Relaxed structures: F-43m AlAs(110) on I-42d CuInS2(110)

6 cells of AlAs(110) on 3 of CuInS2(110), with [1-12] along [1-11]; the film is strained by −2.1% and −3.0% in the plane and +1.7% along its normal. The learned potential PET-MAD placed the film on the substrate, for up to three pairs of terminations. DFT then relaxed up to 6 Å on each side of the interface, with the rest of the substrate held and the rest of the film rigid, and the same atoms of each slab alone.

The interface (54 Al, 54 As, 36 Cu, 36 In and 72 S atoms), relaxed in r2SCAN+rVV10:
252
Lattice="6.7768 0 0 -0.1764 19.1043 0 0 0 53.76" pbc="T T F"
S 1.046 3.769 6.768
S 5.505 10.137 6.768
S 3.187 16.505 6.768
S 5.702 0.843 6.892
S 3.384 7.211 6.892
S 1.066 13.579 6.892
In 1.35 5.997 7.5
In 5.809 12.365 7.5
In 3.491 18.733 7.5
Cu 5.923 2.984 7.568
Cu 3.605 9.352 7.568
Cu 1.288 15.72 7.568
Cu 2.058 3.312 8.75
Cu 6.517 9.68 8.75
Cu 4.199 16.048 8.75
S 4.342 3.916 8.837
S 2.024 10.284 8.837
S 6.483 16.652 8.837
In 0.067 0.03 8.917
In 4.526 6.399 8.917
In 2.209 12.767 8.917
S 2.329 0.976 9.057
S 0.012 7.344 9.057
S 4.471 13.712 9.057
S 1.138 4.064 10.742
S 5.597 10.432 10.742
S 3.279 16.8 10.742
Cu 3.407 -0.001 10.852
In 5.593 3.179 10.852
Cu 1.089 6.367 10.852
In 3.276 9.547 10.852
Cu 5.548 12.735 10.852
In 0.958 15.915 10.852
S 5.591 0.704 10.977
S 3.273 7.072 10.977
S 0.955 13.44 10.977
S 2.187 0.704 12.688
S 6.646 7.072 12.688
S 4.328 13.44 12.688
Cu 0 0 12.801
In 2.229 3.184 12.801
Cu 4.459 6.368 12.801
In -0.088 9.552 12.801
Cu 2.141 12.736 12.801
In 4.371 15.92 12.801
S 4.546 4.072 12.914
S 2.228 10.441 12.914
S -0.09 16.809 12.914
S 5.705 0.888 14.632
S 3.387 7.256 14.632
S 1.069 13.625 14.632
In 3.388 0 14.745
Cu 5.618 3.184 14.745
In 1.071 6.368 14.745
Cu 3.3 9.552 14.745
In 5.53 12.736 14.745
Cu 0.983 15.92 14.745
S 1.028 3.888 14.858
S 5.487 10.256 14.858
S 3.169 16.624 14.858
S 4.416 3.888 16.576
S 2.099 10.256 16.576
S 6.558 16.624 16.576
In 0 0 16.688
Cu 2.229 3.184 16.688
In 4.459 6.368 16.688
Cu -0.088 9.552 16.688
In 2.141 12.736 16.688
Cu 4.371 15.92 16.688
S 2.316 0.888 16.801
S -0.001 7.256 16.801
S 4.458 13.625 16.801
S 1.157 4.072 18.519
S 5.617 10.441 18.519
S 3.299 16.809 18.519
Cu 3.388 0 18.632
In 5.618 3.184 18.632
Cu 1.071 6.368 18.632
In 3.3 9.552 18.632
Cu 5.53 12.736 18.632
In 0.983 15.92 18.632
S 5.575 0.704 18.745
S 3.257 7.072 18.745
S 0.94 13.44 18.745
S 2.187 0.704 20.463
S 6.646 7.072 20.463
S 4.328 13.44 20.463
Cu 0 0 20.575
In 2.229 3.184 20.575
Cu 4.459 6.368 20.575
In -0.088 9.552 20.575
Cu 2.141 12.736 20.575
In 4.371 15.92 20.575
S 4.546 4.072 20.688
S 2.228 10.441 20.688
S -0.09 16.809 20.688
S 5.705 0.888 22.406
S 3.387 7.256 22.406
S 1.069 13.625 22.406
In 3.388 0 22.519
Cu 5.618 3.184 22.519
In 1.071 6.368 22.519
Cu 3.3 9.552 22.519
In 5.53 12.736 22.519
Cu 0.983 15.92 22.519
S 1.028 3.888 22.632
S 5.487 10.256 22.632
S 3.169 16.624 22.632
S 1.877 10.272 24.216
S 4.45 3.884 24.326
Cu 2.274 3.146 24.414
In 4.498 6.358 24.417
In 2.203 12.737 24.434
Cu 4.377 15.842 24.45
S 6.577 16.533 24.42
In 6.56 19.009 24.441
S 2.241 0.863 24.583
S 0.031 7.22 24.62
Cu 6.452 9.502 24.619
S 4.544 13.543 24.628
In 5.84 3.147 26.239
In 3.004 9.548 26.226
S 3.314 16.822 26.243
S 5.339 0.734 26.335
S 1.337 4.078 26.296
S 3.285 7.058 26.435
Cu 5.694 12.451 26.387
In 1.085 15.78 26.445
Cu 1.109 6.364 26.471
S 5.376 10.213 26.497
Cu 2.951 19.065 26.53
S 1.116 13.306 26.581
Cu 6.528 0.094 28.082
Cu 2.619 12.725 28.235
S 4.845 13.596 28.152
S 4.816 4.172 28.25
Cu 4.569 6.476 28.315
S 0.026 7.17 28.294
S 1.958 0.805 28.419
In 2.308 3.269 28.433
S -0.138 16.939 28.398
S 2.268 10.45 28.502
In 4.21 16.06 28.47
In 4.687 8.958 28.829
As 5.259 0.899 30.172
Al 3.204 6.701 30.307
Al 4.756 12.97 30.329
Al 5.022 3.275 30.44
As 0.874 7.488 30.398
Al 1.02 9.923 30.37
Al 0.859 0.424 30.461
As 2.437 13.605 30.487
As 5.49 10.657 30.568
As 0.692 17.08 30.576
As 2.82 4.3 30.737
Al 2.846 15.949 30.66
Al 4.306 0.279 32.358
As 6.236 4.185 32.395
Al 6.368 6.605 32.395
As 6.077 13.672 32.385
As 1.98 1.021 32.518
As 4.093 7.417 32.486
Al 4.268 9.832 32.541
As 1.947 10.537 32.534
Al 6.17 16.071 32.482
Al 1.613 12.931 32.581
As 3.939 16.971 32.56
Al 1.721 3.405 32.652
Al 0.789 0.221 34.51
As 5.276 1.006 34.499
Al 5.229 3.422 34.509
Al 2.981 6.626 34.515
As 0.67 7.334 34.483
Al 0.744 9.746 34.509
Al 5.111 12.996 34.519
As 2.812 13.745 34.545
As 0.554 16.908 34.486
As 2.947 4.216 34.572
As 5.255 10.583 34.6
Al 2.847 16.152 34.563
Al 4.151 0.231 36.565
As 1.861 1.002 36.564
Al 1.862 3.416 36.565
As 6.35 4.186 36.564
Al 6.351 6.6 36.565
As 4.062 7.37 36.564
Al 4.062 9.784 36.565
As 1.773 10.554 36.564
Al 1.774 12.968 36.565
As 6.262 13.738 36.564
Al 6.263 16.152 36.565
As 3.973 16.922 36.564
Al 0.762 0.231 38.603
As 5.25 1.002 38.603
Al 5.251 3.416 38.603
As 2.962 4.186 38.603
Al 2.962 6.6 38.603
As 0.673 7.37 38.603
Al 0.674 9.784 38.603
As 5.162 10.554 38.603
Al 5.162 12.968 38.603
As 2.873 13.738 38.603
Al 2.874 16.152 38.603
As 0.585 16.922 38.603
Al 4.151 0.231 40.642
As 1.861 1.002 40.641
Al 1.862 3.416 40.642
As 6.35 4.186 40.641
Al 6.351 6.6 40.642
As 4.062 7.37 40.641
Al 4.062 9.784 40.642
As 1.773 10.554 40.641
Al 1.774 12.968 40.642
As 6.262 13.738 40.641
Al 6.263 16.152 40.642
As 3.973 16.922 40.641
Al 0.747 0.218 42.65
As 5.225 0.984 42.701
Al 5.235 3.403 42.65
As 2.936 4.168 42.701
Al 2.947 6.587 42.65
As 0.648 7.352 42.701
Al 0.659 9.771 42.65
As 5.136 10.536 42.701
Al 5.147 12.955 42.65
As 2.848 13.72 42.701
Al 2.859 16.139 42.65
As 0.56 16.904 42.701
As 1.866 0.997 44.677
As 6.354 4.181 44.677
As 4.066 7.365 44.677
As 1.778 10.549 44.677
As 6.266 13.733 44.677
As 3.978 16.917 44.677
Al 4.168 0.233 44.817
Al 1.88 3.417 44.817
Al 6.369 6.601 44.817
Al 4.08 9.785 44.817
Al 1.792 12.969 44.817
Al 6.28 16.153 44.817
Al 4.888 3.156 46.29
Al 2.599 6.34 46.29
Al 0.311 9.524 46.29
Al 4.8 12.708 46.29
Al 2.511 15.893 46.29
Al 0.223 19.076 46.29
As 5.086 0.884 46.996
As 2.798 4.068 46.996
As 0.51 7.252 46.996
As 4.998 10.436 46.996
As 2.71 13.62 46.996
As 0.421 16.805 46.996

The strained slab of F-43m AlAs(110) alone (54 Al and 54 As atoms), relaxed in r2SCAN+rVV10:
108
Lattice="6.7768 0 0 -0.1764 19.1043 0 0 0 30.24" pbc="T T F"
As 5.076 0.818 6.717
As 2.787 4.001 6.717
As 0.499 7.185 6.717
As 4.987 10.37 6.717
As 2.699 13.554 6.717
As 0.411 16.737 6.717
Al 4.888 3.095 7.414
Al 2.6 6.279 7.414
Al 0.312 9.463 7.414
Al 4.8 12.647 7.414
Al 2.512 15.831 7.414
Al 0.224 19.015 7.414
Al 4.154 0.169 8.904
Al 1.866 3.353 8.904
Al 6.354 6.537 8.904
Al 4.066 9.722 8.904
Al 1.777 12.905 8.904
Al 6.266 16.089 8.904
As 1.852 0.933 9.035
As 6.341 4.117 9.035
As 4.052 7.301 9.035
As 1.764 10.485 9.035
As 6.252 13.669 9.035
As 3.964 16.853 9.035
As 5.211 0.914 11.014
As 2.923 4.098 11.014
As 0.635 7.282 11.014
As 5.123 10.466 11.014
As 2.834 13.65 11.014
As 0.546 16.834 11.014
Al 0.736 0.15 11.068
Al 5.224 3.334 11.068
Al 2.936 6.518 11.068
Al 0.648 9.702 11.068
Al 5.136 12.886 11.068
Al 2.848 16.07 11.069
Al 4.137 0.16 13.081
As 1.848 0.931 13.08
Al 1.849 3.344 13.081
As 6.336 4.115 13.08
Al 6.337 6.528 13.081
As 4.048 7.299 13.08
Al 4.049 9.712 13.081
As 1.76 10.483 13.08
Al 1.76 12.896 13.081
As 6.248 13.667 13.08
Al 6.249 16.081 13.081
As 3.96 16.851 13.08
Al 0.749 0.16 15.119
As 5.236 0.931 15.119
Al 5.237 3.344 15.119
As 2.948 4.115 15.119
Al 2.949 6.528 15.119
As 0.66 7.299 15.119
Al 0.661 9.712 15.119
As 5.148 10.483 15.119
Al 5.149 12.896 15.119
As 2.86 13.667 15.119
Al 2.861 16.081 15.119
As 0.571 16.851 15.119
Al 4.137 0.16 17.158
As 1.848 0.931 17.157
Al 1.849 3.344 17.158
As 6.336 4.115 17.157
Al 6.337 6.528 17.158
As 4.048 7.299 17.157
Al 4.049 9.712 17.158
As 1.76 10.483 17.157
Al 1.76 12.896 17.158
As 6.248 13.667 17.157
Al 6.249 16.081 17.158
As 3.96 16.851 17.157
Al 0.733 0.147 19.166
As 5.211 0.913 19.217
Al 5.222 3.331 19.166
As 2.923 4.097 19.217
Al 2.934 6.515 19.166
As 0.634 7.281 19.217
Al 0.645 9.699 19.166
As 5.123 10.465 19.217
Al 5.134 12.883 19.166
As 2.834 13.649 19.217
Al 2.845 16.067 19.166
As 0.546 16.833 19.217
As 1.852 0.926 21.193
As 6.341 4.11 21.193
As 4.052 7.294 21.193
As 1.764 10.478 21.193
As 6.253 13.662 21.193
As 3.964 16.846 21.193
Al 4.155 0.162 21.333
Al 1.867 3.346 21.333
Al 6.355 6.53 21.333
Al 4.067 9.714 21.333
Al 1.778 12.898 21.333
Al 6.267 16.082 21.333
Al 4.874 3.085 22.806
Al 2.586 6.269 22.806
Al 0.298 9.453 22.806
Al 4.786 12.637 22.806
Al 2.498 15.821 22.806
Al 0.209 19.005 22.806
As 5.073 0.813 23.512
As 2.784 3.997 23.512
As 0.496 7.181 23.512
As 4.984 10.365 23.512
As 2.696 13.549 23.512
As 0.408 16.733 23.512
